Relaxed structures: In0.5Al0.1875Ga0.3125As/In0.625Al0.375As on InP(001)

Each layer is strained to the substrate's lattice, and an alloy is one quasirandom cell.

A superlattice of the two layers (Al11As48Ga6In31), relaxed in r2SCAN:
96
Lattice="8.3226 0 0 0 8.3226 0 0 0 35.4427" pbc="T T T"
Ga 4.17 4.181 0.77
In 8.309 4.175 0.802
In 4.173 8.309 0.804
In 8.307 8.303 0.758
As 2.194 4.165 2.196
As 2.066 0.006 2.308
As 6.124 4.255 2.259
As 6.253 8.229 2.373
In 2.123 2.122 3.802
In 6.207 2.116 3.778
In 2.119 6.21 3.799
Al 6.207 6.207 3.751
As 8.206 6.13 5.165
As 8.32 2.188 5.291
As 4.284 6.243 5.279
As 4.172 2.077 5.402
Ga 4.197 4.193 6.673
Ga 8.283 4.196 6.662
Ga 4.203 8.288 6.686
In 8.286 8.285 6.668
As 2.077 4.272 7.958
As 6.243 4.17 8.071
As 2.187 8.217 8.064
As 6.137 0.003 8.178
Al 2.115 6.21 9.447
In 2.112 2.117 9.454
Ga 6.207 2.12 9.463
Al 6.215 6.216 9.459
As 0.003 6.251 10.717
As 8.213 2.069 10.842
As 4.167 6.126 10.826
As 4.27 2.189 10.95
Ga 4.207 4.201 12.348
In 8.283 4.201 12.326
In 4.202 8.281 12.325
In 8.272 8.278 12.364
As 2.178 4.166 13.708
As 2.094 0 13.828
As 6.15 4.282 13.85
As 6.215 8.205 13.972
In 2.126 2.122 15.317
In 6.205 2.118 15.334
In 2.12 6.205 15.326
Al 6.202 6.206 15.371
As 8.236 6.212 16.732
As 0.012 2.099 16.817
As 4.157 2.173 16.941
As 4.248 6.143 16.857
Al 4.166 4.178 18.325
In 8.317 8.296 18.308
In 8.317 4.182 18.36
In 4.167 8.297 18.355
As 2.198 4.184 19.779
As 6.123 4.164 19.773
As 2.068 8.303 19.89
As 6.256 8.318 19.887
In 2.12 2.116 21.385
In 6.207 2.117 21.373
In 2.121 6.207 21.428
In 6.206 6.204 21.381
As 8.309 2.193 22.893
As 8.301 6.13 22.91
As 4.18 2.079 23.009
As 4.189 6.243 23.027
Al 4.199 0.003 24.342
In 8.271 0.004 24.334
Al 4.196 4.157 24.335
Al 8.282 4.158 24.331
As 2.077 4.16 25.572
As 2.183 0 25.685
As 6.239 4.159 25.755
As 6.124 0.001 25.868
In 2.116 2.117 27.176
Al 6.21 2.112 27.171
In 2.116 6.205 27.176
Al 6.21 6.21 27.172
As 8.223 2.07 28.551
As 8.224 6.251 28.555
As 4.268 2.197 28.662
As 4.266 6.126 28.667
In 4.195 0.003 30.095
In 8.285 0.002 30.135
Al 4.198 4.158 30.121
In 8.289 4.158 30.099
As 2.178 4.148 31.509
As 2.099 0.012 31.633
As 6.145 4.158 31.583
As 6.219 0.003 31.708
In 2.122 6.201 33.126
In 2.124 2.122 33.172
In 6.207 2.123 33.196
In 6.205 6.2 33.186
As 0.017 6.219 34.649
As 0.002 2.099 34.687
As 4.168 2.175 34.808
As 4.146 6.151 34.771
